Relaxed point defects in V5SiC2 (I4/mcm)

Each is one defect in a periodic cell, named by the atoms that it adds and removes. Nearby atoms may have rearranged, and its site needn't be the most stable one. Unless it was free, the lattice is the bulk crystal's, which may come from another functional.

Li in place of one V atom (C20LiSi10V49), relaxed in PBEsol:
80
Lattice="8.5 2.8333 -5.1932 -2.8333 8.5 -5.1932 -2.8333 8.5 5.1932" pbc="T T T"
V 6.556 7.615 -6.577
V 4.779 9.391 -6.573
V 1.948 10.444 -6.577
V 3.725 12.221 -6.573
V 5.665 5.663 -5.193
C 2.015 6.489 -5.193
C -0.826 7.687 -5.193
C 4.847 7.681 -5.193
V 2.836 8.5 -5.193
C 0.824 9.323 -5.193
C 3.653 10.512 -5.193
V -0.004 11.335 -5.193
C 2.014 12.153 -5.193
C 4.846 13.347 -5.193
V 2.833 14.164 -5.193
C 0.822 14.985 -5.193
C 3.656 16.176 -5.193
C 2.02 17.826 -5.193
V 4.775 3.72 -3.815
V 1.943 4.778 -3.81
V 7.607 4.773 -3.835
V -1.94 6.561 -3.835
V 3.724 6.555 -3.81
V 0.892 7.613 -3.815
V 6.556 7.615 -3.809
V -0.894 9.393 -3.835
V 4.779 9.391 -3.814
V 1.948 10.444 -3.809
V -1.947 12.225 -3.815
V 3.725 12.221 -3.814
V 0.888 13.276 -3.81
V -0.888 15.057 -3.81
V 1.947 16.108 -3.815
V 0.894 18.94 -3.835
Si 2.828 2.829 -2.593
Si -0.005 5.672 -2.6
Si 5.672 5.662 -2.6
Si -2.833 8.5 -2.599
Si 2.839 8.505 -2.593
Si -0.005 11.329 -2.6
Si -2.838 14.172 -2.593
Si 2.838 14.162 -2.593
Si 0.005 17.005 -2.6
V 1.939 0.893 -1.358
V 0.887 3.725 -1.378
V 3.722 4.776 -1.383
V 1.945 6.557 -1.383
V -0.891 7.612 -1.38
V 4.78 7.608 -1.378
V 0.885 9.389 -1.384
V -1.945 10.442 -1.38
V 3.728 10.44 -1.358
V -3.723 12.219 -1.384
V 1.942 12.22 -1.378
V -0.891 13.278 -1.383
V 4.773 13.273 -1.358
V -4.773 15.061 -1.358
V 0.891 15.055 -1.383
V -1.942 16.113 -1.378
Li 0 0 0
C 0.813 2.007 0
C -0.823 3.657 0
C 2.011 4.849 0
V 0 5.67 0
C -2.012 6.486 0
C 0.819 7.681 0
V -2.833 8.5 0
V 2.837 8.499 0
C -0.82 9.321 0
C 2.009 10.51 0
V -0.003 11.334 0
C 3.659 12.147 0
C -2.014 12.152 0
C 0.818 13.344 0
V -2.832 14.171 0
V -0.891 7.612 1.38
V 0.885 9.389 1.384
V -1.945 10.442 1.38
V -3.723 12.219 1.384
Si -2.833 8.5 2.599

Li in place of one Si atom (C20LiSi9V50), relaxed in PBEsol:
80
Lattice="8.5 2.8333 -5.1932 -2.8333 8.5 -5.1932 -2.8333 8.5 5.1932" pbc="T T T"
V 3.718 10.445 -9.015
V 4.779 13.287 -9.015
V 6.56 7.617 -6.575
V 4.778 9.384 -6.562
V 1.952 10.445 -6.575
V 3.719 12.226 -6.562
V 5.671 5.669 -5.192
C 2.015 6.488 -5.19
C -0.829 7.681 -5.183
C 4.848 7.682 -5.194
V 2.836 8.501 -5.193
C 0.825 9.321 -5.192
C 3.667 10.515 -5.202
V 0.004 11.334 -5.192
C 2.017 12.157 -5.194
C 4.849 13.338 -5.202
V 2.836 14.169 -5.192
C 0.823 14.99 -5.19
C 3.656 16.18 -5.192
C 2.015 17.833 -5.183
V 4.786 3.726 -3.81
V 1.947 4.778 -3.81
V -1.94 6.55 -3.822
V 3.726 6.559 -3.81
V 0.887 7.612 -3.811
V 6.556 7.614 -3.812
V -0.878 9.392 -3.822
V 4.778 9.39 -3.807
V 1.949 10.448 -3.812
V -1.94 12.219 -3.811
V 3.725 12.227 -3.807
V 0.894 13.279 -3.81
V -0.887 15.058 -3.81
V 1.946 16.118 -3.811
Si 2.84 2.836 -2.595
Si 0.001 5.67 -2.596
Si 5.672 5.667 -2.596
Li -2.83 8.502 -2.596
Si 2.833 8.501 -2.595
Si 0.002 11.333 -2.596
Si -2.83 14.165 -2.595
Si 2.836 14.172 -2.595
Si 0.004 17.004 -2.596
V 0.893 3.724 -1.379
V 3.726 4.783 -1.38
V 1.947 6.554 -1.38
V -0.879 7.61 -1.368
V 4.78 7.613 -1.379
V 0.888 9.392 -1.381
V 3.723 10.445 -1.384
V -1.939 10.453 -1.368
V -3.721 12.22 -1.381
V 1.948 12.225 -1.379
V -0.883 13.279 -1.38
V 4.78 13.282 -1.384
V 0.889 15.058 -1.38
V -1.941 16.112 -1.379
C 0.824 2.003 0.011
C -0.816 3.657 0.001
C 2.017 4.846 0.003
V 0.004 5.668 0.001
C -2.009 6.499 -0.009
C 0.823 7.681 0
V -2.83 8.502 0.009
V 2.836 8.503 0.002
C -0.828 9.322 -0.009
C 2.014 10.516 0.001
V 0.004 11.336 0.001
C -2.009 12.155 -0.001
C 3.668 12.156 0.01
C 0.825 13.349 0.003
V -2.831 14.168 0.001
V -0.885 7.61 1.386
V 0.891 9.388 1.381
V -1.939 10.447 1.386
V -3.717 12.223 1.381
Si -2.83 8.502 2.598
V -1.94 6.555 3.809
V -0.883 9.392 3.809
V -2.83 8.502 5.186

Li in place of one C atom (C19LiSi10V50), relaxed in PBEsol:
80
Lattice="8.5 2.8333 -5.1932 -2.8333 8.5 -5.1932 -2.8333 8.5 5.1932" pbc="T T T"
V 3.722 10.445 -9.009
V 4.778 13.269 -9.014
Si 5.664 11.332 -7.793
V 6.541 7.622 -6.579
V 4.773 9.4 -6.574
V 1.95 10.44 -6.576
V 3.732 12.229 -6.577
V 5.666 5.667 -5.193
C 2.014 6.486 -5.193
C -0.825 7.663 -5.193
C 4.844 7.687 -5.193
V 2.837 8.5 -5.193
C 0.832 9.298 -5.193
C 3.651 10.523 -5.193
V 0.021 11.262 -5.193
C 1.999 12.147 -5.193
C 4.848 13.354 -5.193
V 2.835 14.166 -5.193
C 0.703 14.87 -5.193
C 3.646 16.174 -5.193
C 2.005 17.806 -5.193
V 2.836 19.82 -5.193
V 4.779 3.723 -3.815
V 1.947 4.78 -3.809
V -1.951 6.544 -3.811
V 3.724 6.557 -3.812
V 0.891 7.603 -3.813
V 6.541 7.622 -3.808
V -0.883 9.368 -3.806
V 4.773 9.4 -3.813
V 1.95 10.44 -3.811
V -2.002 12.162 -3.773
V 3.732 12.229 -3.809
V 1.923 16.089 -3.812
V 1.003 13.254 -3.737
V -0.916 15.168 -3.737
Si 2.829 2.844 -2.574
Si 0.008 5.661 -2.575
Si 5.691 5.678 -2.611
Si 2.844 8.521 -2.608
Si -0.004 11.344 -2.619
Si 5.664 11.332 -2.594
Si -2.825 14.161 -2.618
Si 2.858 14.178 -2.582
Si 0.01 17.021 -2.585
V 3.836 4.754 -1.456
V 1.917 6.668 -1.456
V 0.831 3.662 -1.42
V -0.901 7.618 -1.387
V 4.756 7.589 -1.381
V 0.888 9.399 -1.383
V -1.938 10.443 -1.383
V 3.722 10.445 -1.377
V -3.721 12.226 -1.38
V 1.946 12.223 -1.378
V -0.887 13.28 -1.385
V 4.778 13.269 -1.372
V 0.891 15.057 -1.381
V -1.942 16.103 -1.38
C 0.841 1.997 0
C -0.831 3.675 0
Li 2.141 4.976 0
V -0.075 5.691 0
C -2.041 6.504 0
C 0.807 7.665 0
V -2.837 8.514 0
V 2.828 8.499 0
C -0.813 9.325 0
C 2.012 10.511 0
V 0.006 11.333 0
C 3.653 12.146 0
C -2.008 12.153 0
C 0.824 13.347 0
V -2.836 14.165 0
V -0.901 7.618 1.387
V 0.888 9.399 1.383
V -1.938 10.443 1.383
V -3.721 12.226 1.38
V -1.951 6.544 3.811
V -0.883 9.368 3.806
